Relaxed structures from a DFT study of a Ga dangling bond (backed by three N) near the interface of Si3N4 on the polar faces of Al0.25Ga0.75N

They can include metastable forms and reference structures, such as a clean host or a free molecule. Learned potentials proposed many of the starting structures, and made any amorphous part.

A reaction's end (Al20Ga55H22N146Si50, net moment 1 μB), relaxed in r2SCAN under constraints:
293
Lattice="11.4786 0 0 -0.4415 11.4701 0 -0.3003 -0.2072 23.7841" pbc="T T T"
H 7.264 10.321 0.018
N 10.196 1.203 0.474
N 0.042 6.632 0.541
N 9.173 4.41 0.681
N 6.989 1.983 0.78
N 3.831 2.717 0.834
N 0.749 3.524 0.839
N 6.089 5.029 0.768
N 2.124 8.899 0.836
N 10.561 9.682 0.815
N 4.303 11.081 0.777
N 1.634 0.419 0.944
N 3.101 5.807 0.942
N 8.302 7.371 0.917
N 5.241 8.043 0.906
N 7.465 10.425 1.002
Ga 8.74 2.5 1.24
Ga 10.139 7.859 1.327
Al 9.247 10.97 1.307
Ga 6.534 0.281 1.422
Ga 3.358 0.896 1.435
Al 0.403 1.681 1.353
Ga 5.687 3.191 1.396
Ga 10.95 4.873 1.399
Ga 7.834 5.573 1.445
Al 4.762 6.27 1.448
Ga 1.791 7.05 1.372
Al 0.838 10.189 1.408
Ga 2.578 4.099 1.455
Ga 6.985 8.634 1.537
Ga 3.9 9.332 1.491
N 8.787 2.517 3.249
N 9.226 10.939 3.225
N 0.356 1.757 3.269
N 10.963 4.846 3.311
N 10.101 7.842 3.288
N 0.859 10.076 3.319
N 6.525 0.209 3.369
N 3.489 0.956 3.381
N 5.659 3.322 3.354
N 2.574 4.057 3.402
N 7.822 5.547 3.368
N 4.822 6.328 3.371
N 1.735 7.112 3.37
N 6.946 8.613 3.446
N 3.895 9.321 3.417
Ga 1.682 0.446 3.915
Ga 10.094 1.244 3.936
Ga 6.994 2.016 3.93
Al 3.04 5.828 3.925
Ga 10.544 9.65 3.923
Ga 3.901 2.756 3.986
Ga 0.804 3.52 3.965
Ga 9.2 4.287 3.95
Al 6.085 5.056 3.975
Ga -0.034 6.61 3.989
Ga 8.33 7.343 3.972
Al 5.214 8.078 4.01
Al 2.135 8.856 3.992
Ga 7.453 10.435 3.962
Ga 4.342 11.145 4.029
N 1.69 0.461 5.889
N 10.092 1.23 5.888
N 6.983 1.961 5.901
N 3.893 2.751 5.929
N 0.776 3.547 5.921
N 9.251 4.301 5.9
N 6.102 5.039 5.861
N 2.996 5.84 5.852
N -0.032 6.559 5.94
N 8.333 7.358 5.908
N 5.189 8.128 5.889
N 2.162 8.851 5.894
N 10.532 9.651 5.875
N 7.42 10.456 5.914
N 4.367 11.13 5.981
Al 6.547 0.215 6.526
Ga 0.379 1.741 6.55
Ga 8.757 2.501 6.513
Ga 5.663 3.257 6.544
Ga 2.571 4.048 6.533
Al 10.981 4.803 6.522
Ga 7.87 5.556 6.497
Ga 4.772 6.319 6.519
Al 1.72 7.093 6.491
Ga 10.11 7.872 6.526
Ga 6.975 8.643 6.499
Al 3.893 9.365 6.517
Ga 0.828 10.144 6.54
Ga 9.208 10.918 6.533
Ga 3.452 0.966 6.558
N 6.54 0.219 8.428
N 10.991 4.793 8.418
N 7.821 5.551 8.432
N 1.726 7.093 8.381
N 6.944 8.624 8.442
N 3.923 9.328 8.406
N 3.419 0.998 8.52
N 0.409 1.706 8.518
N 8.753 2.505 8.455
N 5.62 3.278 8.507
N 2.616 3.997 8.501
N 4.824 6.314 8.477
N 10.102 7.907 8.468
N 0.842 10.189 8.515
N 9.209 10.918 8.483
Ga 9.197 4.314 9.03
Ga -0.04 6.604 9.027
Ga 8.31 7.357 9.013
Al 5.222 8.089 9.027
Ga 4.314 11.137 9.049
Al 1.709 0.46 9.142
Ga 10.082 1.237 9.107
Ga 6.978 1.999 9.103
Al 3.894 2.738 9.138
Ga 0.839 3.518 9.135
Al 6.102 5.03 9.056
Ga 3.021 5.811 9.097
Ga 2.157 8.857 9.1
Ga 7.427 10.408 9.076
Ga 10.548 9.691 9.172
N 6.12 5.001 10.945
N 8.339 7.379 10.921
N 5.21 8.089 10.913
N 9.195 4.32 10.953
N 2.962 5.836 11.046
N -0.014 6.649 10.951
N 7.438 10.407 11.032
N 4.286 11.043 10.983
N 1.656 0.46 11.058
N 10.062 1.299 11.051
N 7.04 1.982 11.073
N 3.893 2.706 11.061
N 0.814 3.499 11.134
N 2.182 8.815 11.074
N 10.538 9.75 11.193
Ga 10.968 4.872 11.53
Ga 6.48 0.161 11.591
Al 0.34 1.714 11.646
Al 8.785 2.586 11.583
Ga 7.853 5.62 11.585
Ga 4.782 6.277 11.562
Ga 10.091 7.896 11.601
Ga 6.984 8.599 11.563
Al 3.938 9.277 11.602
Ga 5.672 3.233 11.67
Al 1.672 7.079 11.677
Ga 3.465 0.873 11.752
Ga 2.604 4.044 11.798
Ga 0.91 10.122 11.78
Ga 9.12 11.033 11.762
H 0.25 1.499 13.224
H 2.544 11.101 13.185
N 6.088 -0.071 13.407
N 8.96 2.957 13.384
N 6.986 8.29 13.45
H 4.102 1.341 13.473
N 10.808 5.218 13.458
N 8.084 5.781 13.497
N 4.989 6.143 13.459
N 9.996 7.833 13.497
N 1.391 7.211 13.553
N 4.071 8.717 13.557
N 5.62 3.237 13.712
N 2.957 4.282 13.666
N 9.012 0.004 13.799
N 1.625 9.896 13.804
H -0.005 4.549 13.88
Si 9.157 4.576 13.935
H 4.297 9.659 13.927
H 6.582 3.482 13.962
Si 8.398 7.426 14.009
Si 5.496 7.637 14.047
Si -0.212 6.86 14.124
Si 4.572 4.674 14.208
H 0.444 2.653 14.295
Si 2.425 8.354 14.325
H 9.31 10.981 14.347
Si 5.479 1.313 14.351
Si 6.937 11.196 14.485
Si 8.804 1.732 14.56
N 0.552 3.387 15.007
N 7.209 1.394 15.088
Si 2.179 3.896 15.127
Si 0.894 10.618 15.133
N 1.522 0.814 15.387
N 10.673 10.643 15.534
N 9.204 4.33 15.602
N 3.373 2.733 15.715
N 8.469 7.867 15.716
N 4.634 0.426 15.784
N 10.076 1.837 15.767
N 5.695 7.663 15.759
N 6.591 10.187 15.798
N 4.707 4.843 15.946
N -0.381 6.8 15.874
Si 10.611 3.457 16.027
N 2.821 8.055 16.009
Si -0.117 0.813 16.136
Si 3.028 1.172 16.162
H 9.045 5.121 16.211
N 1.95 5.255 16.251
Si 7.04 8.601 16.299
Si 4.545 3.347 16.834
Si 9.805 7.589 16.755
Si 4.382 7.929 16.76
N 1.286 10.017 16.756
Si 5.262 10.864 16.782
H 6.397 2.037 16.892
Si 0.499 5.751 17.009
Si 3.445 5.394 17.056
Si -0.368 10.2 17.161
N 4.253 9.567 17.411
N 11.07 4.209 17.469
Si 2.518 9.167 17.464
N 5.698 2.357 17.571
H 6.81 6.048 17.695
N 2.583 1.356 17.803
N 10.3 8.919 17.802
N -0.153 0.318 17.861
N 9.398 6.437 17.945
N 6.858 0.123 18.036
N 4.053 6.702 17.957
N 7.089 8.768 18.014
N 3.5 4.005 18.056
H 2.016 0.626 18.207
N 0.606 6.747 18.446
H 8.753 2.138 18.483
Si 7.927 5.994 18.651
Si 7.372 10.362 18.74
Si 2.668 2.74 18.797
Si 10.06 3.887 18.91
Si 5.924 1.28 19.005
N 9.639 2.206 18.981
N 8.354 4.43 19.198
Si 10.566 6.513 19.229
N 2.104 8.85 19.196
Si 10.357 0.687 19.282
N 8.978 10.672 19.369
Si 10.109 9.298 19.506
Si 6.501 8.127 19.577
Si 4.273 6.281 19.68
N 4.978 -0.054 19.812
N 1.289 3.031 19.823
Si 1.604 7.269 19.799
N 10.926 4.979 19.936
N 3.797 2.314 19.995
N 5.424 4.909 20.023
N 2.563 5.861 20.134
N 7.498 6.863 20.106
N 4.893 7.926 20.131
N 6.394 2.483 20.228
N 9.901 7.771 20.177
N 6.638 9.756 20.178
Si 7.108 4.049 20.296
N 2.14 0.321 20.371
Si 1.717 10.066 20.442
Si 1.121 4.655 20.473
N -0.029 9.891 20.46
Si 4.891 3.376 20.614
Si 3.773 0.749 20.653
Si 4.782 9.743 20.659
Si 1.125 1.6 20.91
N 10.985 0.94 21
H -0.388 10.707 20.973
Si 8.694 7.376 21.327
N 0.706 7.371 21.422
H 0.164 8.236 21.38
N 3.138 9.879 21.534
Si 7.26 10.097 21.775
N 8.365 0.287 22.016
N 7.347 4.323 22.036
N 0.773 4.832 22.187
N 9.546 6.032 22.221
N 8.208 8.75 22.18
N 4.071 0.945 22.333
N 4.508 3.652 22.272
N 5.531 10.152 22.265
H 7.561 0.831 22.352
Si 9.805 1.26 22.374
N 1.665 2.3 22.398
N 10.106 3.039 22.38
H 5.477 6.147 22.398
Si -0.163 6.245 22.504
Si 8.956 4.407 22.69
Si 5.765 4.755 22.798
Si 4.049 10.831 22.811
Si 3.422 2.417 22.897
Si 0.368 3.353 22.899
H 1.899 8.671 23.599
H 10.207 9.45 23.575
H 7.944 7.321 23.69
H 4.97 7.893 23.669

A reaction's end (Al20Ga55H22N146Si50, net moment 1 μB), relaxed in r2SCAN:
293
Lattice="11.4786 0 0 -0.4415 11.4701 0 -0.3003 -0.2072 23.7841" pbc="T T T"
H 7.274 10.32 0.017
N 10.196 1.202 0.475
N 0.041 6.632 0.54
N 9.173 4.409 0.68
N 6.99 1.982 0.78
N 3.831 2.717 0.834
N 0.749 3.523 0.838
N 6.09 5.028 0.767
N 2.125 8.899 0.835
N 10.562 9.682 0.815
N 4.303 11.082 0.777
N 1.635 0.418 0.941
N 3.101 5.806 0.94
N 8.303 7.371 0.916
N 5.243 8.043 0.905
N 7.468 10.424 1.002
Ga 8.741 2.499 1.241
Ga 10.14 7.859 1.327
Al 9.25 10.969 1.309
Ga 6.536 0.279 1.42
Ga 3.358 0.896 1.435
Al 0.405 1.68 1.353
Ga 5.688 3.19 1.395
Ga 10.95 4.873 1.399
Ga 7.835 5.573 1.444
Al 4.763 6.27 1.446
Ga 1.791 7.05 1.37
Al 0.84 10.189 1.407
Ga 2.578 4.099 1.454
Ga 6.986 8.633 1.537
Ga 3.901 9.331 1.491
N 8.791 2.516 3.249
N 9.229 10.938 3.226
N 0.359 1.756 3.268
N 10.965 4.846 3.31
N 10.104 7.843 3.287
N 0.862 10.077 3.317
N 6.528 0.207 3.367
N 3.491 0.956 3.381
N 5.662 3.322 3.353
N 2.576 4.058 3.401
N 7.826 5.548 3.366
N 4.825 6.329 3.367
N 1.736 7.112 3.367
N 6.949 8.613 3.445
N 3.898 9.321 3.416
Ga 1.685 0.446 3.916
Ga 10.098 1.243 3.938
Ga 6.998 2.015 3.927
Ga 9.203 4.287 3.949
Al 3.043 5.83 3.922
Ga 10.548 9.649 3.924
Ga 3.903 2.755 3.985
Ga 0.806 3.519 3.963
Al 6.088 5.057 3.971
Ga -0.032 6.61 3.988
Ga 8.334 7.343 3.972
Al 5.218 8.078 4.008
Al 2.137 8.856 3.99
Ga 7.457 10.434 3.962
Ga 4.345 11.144 4.029
N 3 5.844 5.848
N 1.696 0.461 5.889
N 10.099 1.228 5.89
N 6.99 1.96 5.896
N 3.897 2.752 5.928
N 0.777 3.545 5.918
N 9.255 4.301 5.899
N 6.109 5.043 5.856
N -0.028 6.558 5.939
N 8.338 7.36 5.908
N 5.195 8.128 5.887
N 2.166 8.851 5.891
N 10.539 9.651 5.875
N 7.426 10.455 5.913
N 4.372 11.129 5.981
Al 6.553 0.214 6.523
Ga 8.763 2.501 6.509
Ga 5.672 3.259 6.532
Ga 2.571 4.052 6.523
Al 10.985 4.802 6.522
Ga 7.876 5.558 6.495
Ga 4.776 6.319 6.515
Al 1.723 7.095 6.49
Ga 10.116 7.874 6.529
Ga 6.98 8.643 6.499
Al 3.895 9.363 6.515
Ga 0.834 10.144 6.544
Ga 9.214 10.915 6.536
Ga 3.456 0.965 6.56
Ga 0.387 1.739 6.555
N 6.548 0.217 8.424
N 8.759 2.505 8.45
N 10.996 4.79 8.419
N 7.83 5.554 8.43
N 1.729 7.096 8.379
N 6.949 8.626 8.443
N 3.925 9.322 8.402
N 3.429 1.001 8.525
N 0.421 1.701 8.526
N 5.634 3.284 8.49
N 2.613 4.006 8.486
N 4.831 6.314 8.473
N 10.11 7.911 8.47
N 0.851 10.189 8.515
N 9.218 10.913 8.486
Ga 9.202 4.313 9.028
Ga -0.035 6.603 9.027
Ga 8.319 7.36 9.013
Al 5.227 8.089 9.025
Ga 4.323 11.127 9.041
Ga 10.088 1.235 9.101
Ga 6.984 1.999 9.092
Al 3.902 2.759 9.104
Ga 0.844 3.516 9.137
Al 6.111 5.032 9.05
Ga 3.025 5.816 9.091
Ga 2.158 8.857 9.11
Ga 7.435 10.408 9.079
Al 1.721 0.451 9.162
Ga 10.564 9.693 9.187
N 6.133 5.002 10.942
N -0.013 6.644 10.95
N 8.349 7.383 10.922
N 5.22 8.083 10.912
N 10.065 1.297 11.041
N 3.905 2.777 11.01
N 9.197 4.316 10.951
N 2.969 5.848 11.037
N 7.443 10.41 11.039
N 4.298 11.023 10.976
N 1.694 0.451 11.082
N 7.041 1.981 11.064
N 0.82 3.492 11.145
N 2.185 8.809 11.079
N 10.565 9.756 11.206
Ga 10.968 4.869 11.529
Ga 6.479 0.164 11.586
Al 0.348 1.696 11.642
Al 8.789 2.581 11.577
Ga 5.676 3.234 11.643
Ga 7.863 5.624 11.582
Ga 4.791 6.275 11.555
Ga 10.102 7.904 11.603
Ga 6.99 8.599 11.56
Al 3.937 9.261 11.601
Ga 3.517 0.947 11.675
Al 1.673 7.076 11.678
Ga 2.605 4.071 11.792
Ga 9.139 11.027 11.754
Ga 0.95 10.122 11.865
H 0.133 1.441 13.218
H 2.648 1.895 13.339
N 6.09 -0.019 13.413
H 1.909 1.736 13.44
N 8.948 2.95 13.384
N 10.792 5.211 13.454
N 8.075 5.779 13.497
N 5.022 6.133 13.451
N 1.391 7.166 13.549
N 9.992 7.828 13.497
N 6.984 8.3 13.451
N 4.056 8.707 13.555
N 5.584 3.181 13.721
N 2.955 4.335 13.667
N 9.023 -0.001 13.801
N 1.569 9.846 13.823
H -0.018 4.545 13.873
Si 9.147 4.572 13.934
H 4.257 9.647 13.938
H 6.555 3.428 13.951
Si 8.395 7.424 14.007
Si 5.491 7.64 14.042
Si -0.215 6.851 14.119
Si 4.561 4.687 14.212
H 0.414 2.66 14.3
Si 2.382 8.355 14.317
Si 5.597 1.338 14.423
H 9.321 10.972 14.351
Si 6.955 11.175 14.48
Si 8.834 1.722 14.56
N 0.545 3.397 15.001
N 7.25 1.384 15.124
Si 2.17 3.916 15.116
Si 0.877 10.598 15.124
N 1.503 0.797 15.415
N 10.651 10.642 15.548
N 9.197 4.326 15.602
N 3.357 2.736 15.695
N 8.461 7.861 15.717
N 4.646 0.46 15.764
N 10.084 1.84 15.775
N 5.686 7.662 15.755
N 6.587 10.182 15.794
N 4.703 4.842 15.947
N -0.388 6.798 15.873
Si 10.608 3.462 16.03
N 2.805 8.05 16.006
Si -0.123 0.802 16.154
Si 3.016 1.177 16.153
H 9.036 5.12 16.208
N 1.943 5.258 16.253
Si 7.033 8.593 16.3
Si 4.367 7.932 16.749
Si 4.53 3.345 16.829
Si 9.799 7.587 16.754
N 1.271 10.011 16.76
Si 5.26 10.866 16.777
H 6.412 2.062 16.919
Si 0.493 5.756 17.009
Si 3.438 5.397 17.058
Si -0.377 10.195 17.167
N 4.24 9.577 17.392
N 11.067 4.21 17.471
Si 2.504 9.163 17.458
N 5.687 2.365 17.575
H 6.805 6.048 17.694
N 2.595 1.351 17.8
N 10.288 8.914 17.807
N -0.155 0.314 17.876
N 9.393 6.434 17.945
N 6.849 0.124 18.033
N 3.487 4.001 18.049
N 4.049 6.705 17.955
N 7.079 8.768 18.013
H 2.027 0.618 18.198
N 0.6 6.748 18.448
H 8.742 2.138 18.505
Si 7.922 5.993 18.651
Si 7.365 10.362 18.74
Si 2.664 2.735 18.797
Si 10.056 3.886 18.911
Si 5.911 1.28 19.008
N 9.635 2.205 18.987
N 8.349 4.428 19.197
Si 10.561 6.512 19.23
N 2.103 8.849 19.196
Si 10.352 0.684 19.289
N 8.969 10.671 19.373
Si 10.102 9.295 19.509
Si 6.496 8.126 19.577
Si 4.269 6.281 19.678
N 4.973 -0.057 19.812
N 1.286 3.027 19.823
Si 1.6 7.268 19.799
N 10.922 4.978 19.936
N 3.798 2.311 19.991
N 5.419 4.907 20.02
N 2.559 5.859 20.131
N 7.493 6.862 20.105
N 4.888 7.925 20.13
N 6.391 2.481 20.229
N 9.896 7.769 20.18
N 6.632 9.756 20.177
Si 7.105 4.047 20.295
N 2.136 0.319 20.369
Si 1.713 10.064 20.441
Si 1.118 4.654 20.471
N -0.033 9.888 20.461
Si 4.888 3.376 20.614
Si 3.768 0.747 20.654
Si 4.776 9.74 20.66
Si 1.121 1.597 20.911
N 10.981 0.936 21.004
H -0.392 10.703 20.976
Si 8.689 7.373 21.328
N 0.703 7.37 21.421
H 0.162 8.234 21.38
N 3.133 9.879 21.535
Si 7.256 10.096 21.775
N 8.362 0.285 22.019
N 7.345 4.322 22.035
N 0.77 4.83 22.185
N 9.543 6.03 22.221
N 8.201 8.748 22.179
N 4.068 0.945 22.333
N 4.505 3.652 22.271
N 5.526 10.151 22.265
H 7.559 0.829 22.359
Si 9.802 1.258 22.378
N 1.664 2.299 22.397
N 10.104 3.038 22.38
H 5.472 6.145 22.395
Si -0.166 6.243 22.503
Si 8.954 4.405 22.69
Si 5.763 4.754 22.798
Si 4.045 10.831 22.812
Si 3.419 2.416 22.898
Si 0.367 3.352 22.899
H 1.901 8.671 23.597
H 10.209 9.451 23.574
H 7.946 7.322 23.689
H 4.972 7.895 23.668

A reaction's end (Al20Ga55H22N146Si50, net moment 1 μB), relaxed in r2SCAN:
293
Lattice="11.4786 0 0 -0.4415 11.4701 0 -0.3003 -0.2072 23.7841" pbc="T T T"
H 7.238 10.329 0.016
N 10.186 1.205 0.473
N 0.032 6.634 0.54
N 9.165 4.412 0.68
N 6.979 1.985 0.78
N 3.822 2.719 0.836
N 0.739 3.525 0.839
N 6.081 5.032 0.768
N 2.114 8.902 0.833
N 10.55 9.684 0.811
N 4.294 11.083 0.777
N 1.624 0.421 0.942
N 3.091 5.809 0.941
N 8.292 7.374 0.913
N 5.231 8.046 0.903
N 7.453 10.428 0.998
Ga 8.73 2.502 1.236
Ga 10.128 7.861 1.323
Al 9.235 10.972 1.301
Ga 6.524 0.284 1.422
Ga 3.348 0.897 1.432
Al 0.392 1.682 1.351
Ga 5.677 3.194 1.393
Ga 10.941 4.877 1.397
Ga 7.826 5.576 1.442
Al 4.753 6.273 1.444
Ga 1.78 7.052 1.368
Al 0.826 10.191 1.403
Ga 2.568 4.101 1.452
Ga 6.974 8.636 1.533
Ga 3.89 9.334 1.488
N 8.776 2.52 3.246
N 9.212 10.941 3.22
N 0.343 1.759 3.266
N 10.951 4.85 3.308
N 10.088 7.845 3.283
N 0.846 10.078 3.315
N 6.513 0.211 3.368
N 3.477 0.958 3.379
N 5.648 3.326 3.352
N 2.563 4.06 3.399
N 7.812 5.551 3.364
N 4.811 6.333 3.366
N 1.722 7.115 3.364
N 6.934 8.617 3.442
N 3.883 9.323 3.414
Ga 1.669 0.448 3.909
Ga 10.08 1.244 3.931
Ga 6.984 2.019 3.924
Ga 9.188 4.29 3.946
Al 3.029 5.833 3.917
Ga 10.53 9.652 3.917
Ga 3.889 2.758 3.981
Ga 0.791 3.523 3.957
Al 6.074 5.061 3.968
Ga -0.047 6.613 3.985
Ga 8.318 7.347 3.97
Al 5.203 8.082 4.006
Al 2.123 8.858 3.985
Ga 7.441 10.437 3.96
Ga 4.33 11.147 4.027
N 2.984 5.847 5.843
N 1.676 0.463 5.885
N 10.076 1.23 5.883
N 6.972 1.963 5.895
N 3.88 2.754 5.925
N 0.759 3.551 5.911
N 9.237 4.304 5.896
N 6.091 5.048 5.853
N -0.046 6.562 5.936
N 8.32 7.364 5.906
N 5.177 8.133 5.885
N 2.15 8.852 5.886
N 10.515 9.653 5.868
N 7.406 10.459 5.912
N 4.353 11.132 5.98
Al 6.534 0.218 6.521
Ga 0.362 1.746 6.537
Ga 8.744 2.504 6.508
Ga 5.656 3.264 6.527
Ga 2.553 4.056 6.515
Al 10.966 4.806 6.517
Ga 7.859 5.561 6.492
Ga 4.759 6.324 6.513
Al 1.706 7.097 6.486
Ga 10.096 7.876 6.526
Ga 6.962 8.647 6.499
Al 3.877 9.366 6.512
Ga 0.812 10.14 6.527
Ga 9.194 10.919 6.535
Ga 3.437 0.968 6.551
N 6.524 0.223 8.425
N 8.737 2.508 8.45
N 10.976 4.794 8.413
N 7.812 5.558 8.427
N 1.711 7.097 8.376
N 6.929 8.631 8.444
N 3.904 9.329 8.402
N 3.401 1.003 8.523
N 0.387 1.711 8.503
N 5.617 3.291 8.484
N 2.595 4.011 8.477
N 4.811 6.321 8.471
N 10.088 7.911 8.467
N 0.821 10.179 8.494
N 9.194 10.917 8.487
Ga 9.183 4.316 9.027
Al 6.092 5.04 9.048
Ga -0.054 6.606 9.023
Ga 8.298 7.363 9.012
Al 5.207 8.094 9.026
Ga 4.304 11.13 9.035
Al 1.67 0.446 9.106
Ga 10.063 1.239 9.103
Ga 6.963 2.004 9.096
Al 3.888 2.769 9.087
Ga 0.825 3.52 9.125
Ga 3.006 5.818 9.089
Ga 2.136 8.86 9.104
Ga 7.41 10.414 9.083
Ga 10.537 9.692 9.184
N 6.112 5.016 10.937
N -0.029 6.645 10.946
N 8.326 7.387 10.921
N 5.194 8.1 10.912
N 1.607 0.429 11.014
N 10.042 1.299 11.047
N 3.898 2.765 10.997
N 9.18 4.318 10.95
N 2.951 5.84 11.037
N 7.406 10.421 11.044
N 4.25 11.053 10.986
N 7.021 1.989 11.065
N 0.807 3.492 11.127
N 2.163 8.811 11.073
N 10.532 9.752 11.204
Ga 3.398 0.948 11.492
Ga 10.956 4.868 11.524
Ga 6.446 0.182 11.611
Al 0.324 1.704 11.636
Al 8.769 2.585 11.581
Ga 7.844 5.627 11.584
Ga 4.769 6.286 11.559
Ga 10.081 7.898 11.602
Ga 6.969 8.605 11.565
Al 3.911 9.274 11.608
Ga 5.669 3.251 11.658
Al 1.658 7.073 11.674
Ga 2.592 4.058 11.792
Ga 9.107 11.03 11.76
Ga 0.913 10.108 11.861
H 3.368 1.072 13.197
H 0.249 1.476 13.213
N 6.066 -0.005 13.439
N 8.946 2.948 13.386
N 10.794 5.204 13.451
N 8.07 5.775 13.498
N 4.976 6.157 13.456
N 1.392 7.159 13.547
N 9.987 7.819 13.496
N 6.977 8.296 13.452
N 4.051 8.725 13.556
N 5.64 3.268 13.7
N 2.974 4.256 13.662
N 9.003 0.001 13.807
H 4.048 1.429 13.751
N 1.564 9.841 13.81
H 6.608 3.528 13.915
H -0.015 4.536 13.87
Si 9.148 4.57 13.933
H 4.248 9.665 13.942
Si 8.389 7.422 14.009
Si 5.479 7.652 14.047
Si -0.216 6.845 14.117
Si 4.58 4.683 14.207
H 0.453 2.646 14.297
Si 2.381 8.354 14.316
H 9.303 10.975 14.354
Si 5.566 1.349 14.484
Si 6.933 11.189 14.497
Si 8.826 1.727 14.569
N 0.56 3.387 15
N 7.245 1.395 15.147
Si 2.187 3.889 15.126
Si 0.898 10.61 15.115
N 1.537 0.808 15.394
N 10.672 10.652 15.535
N 9.207 4.324 15.601
N 3.378 2.727 15.735
N 8.462 7.861 15.717
N 10.095 1.838 15.766
N 5.687 7.664 15.758
N 6.587 10.183 15.81
N 4.661 0.432 15.863
N 4.705 4.843 15.948
N -0.384 6.794 15.87
Si 10.62 3.458 16.024
N 2.809 8.054 16.005
Si -0.1 0.811 16.14
Si 3.034 1.164 16.19
H 9.047 5.116 16.21
N 1.949 5.251 16.246
Si 7.035 8.594 16.304
Si 9.804 7.586 16.751
Si 4.369 7.923 16.757
N 1.286 10.022 16.757
Si 5.265 10.846 16.823
H 6.429 2.069 16.935
Si 4.55 3.353 16.85
Si 0.499 5.751 17.006
Si 3.439 5.394 17.056
Si -0.366 10.199 17.155
N 4.25 9.549 17.427
N 11.073 4.208 17.469
Si 2.51 9.162 17.463
N 5.713 2.382 17.598
H 6.807 6.047 17.695
N 2.569 1.36 17.82
N 10.299 8.917 17.797
N -0.15 0.315 17.866
N 9.395 6.434 17.942
N 4.047 6.699 17.959
N 7.087 8.766 18.019
N 6.863 0.121 18.055
N 3.495 4.009 18.064
H 1.994 0.635 18.221
N 0.604 6.744 18.444
H 8.752 2.135 18.486
Si 7.925 5.992 18.65
Si 2.664 2.745 18.806
Si 7.377 10.357 18.75
Si 10.058 3.885 18.909
Si 5.926 1.281 19.02
N 9.638 2.204 18.982
N 8.35 4.428 19.198
Si 10.564 6.511 19.225
N 2.098 8.848 19.199
Si 10.358 0.684 19.282
N 8.98 10.668 19.373
Si 10.112 9.295 19.502
Si 6.496 8.122 19.579
Si 4.267 6.278 19.681
N 4.976 -0.055 19.817
N 1.286 3.032 19.831
Si 1.6 7.268 19.8
N 10.922 4.978 19.935
N 3.796 2.315 19.999
N 5.421 4.906 20.027
N 2.558 5.86 20.138
N 7.496 6.86 20.106
N 4.889 7.921 20.135
N 6.394 2.481 20.246
N 9.898 7.769 20.173
N 6.635 9.75 20.183
Si 7.105 4.05 20.298
N 2.136 0.32 20.378
Si 1.713 10.065 20.444
Si 1.117 4.657 20.476
N -0.032 9.888 20.464
Si 4.89 3.375 20.622
Si 3.768 0.75 20.655
Si 4.778 9.738 20.662
Si 1.12 1.599 20.915
N 10.981 0.939 21.003
H -0.394 10.702 20.978
Si 8.692 7.374 21.325
N 0.701 7.37 21.423
H 0.161 8.235 21.38
N 3.135 9.878 21.536
Si 7.258 10.093 21.779
N 8.361 0.284 22.014
N 7.341 4.329 22.038
N 0.766 4.832 22.189
N 9.541 6.032 22.219
N 8.207 8.747 22.181
H 7.554 0.83 22.341
N 4.066 0.946 22.336
N 4.502 3.655 22.277
N 5.527 10.151 22.268
Si 9.798 1.26 22.373
N 1.659 2.3 22.401
N 10.099 3.04 22.379
H 5.466 6.15 22.397
Si -0.169 6.245 22.504
Si 8.95 4.409 22.689
Si 5.758 4.759 22.798
Si 4.044 10.832 22.812
Si 3.415 2.418 22.899
Si 0.361 3.353 22.899
H 1.89 8.674 23.595
H 10.195 9.451 23.571
H 7.935 7.326 23.686
H 4.96 7.897 23.666
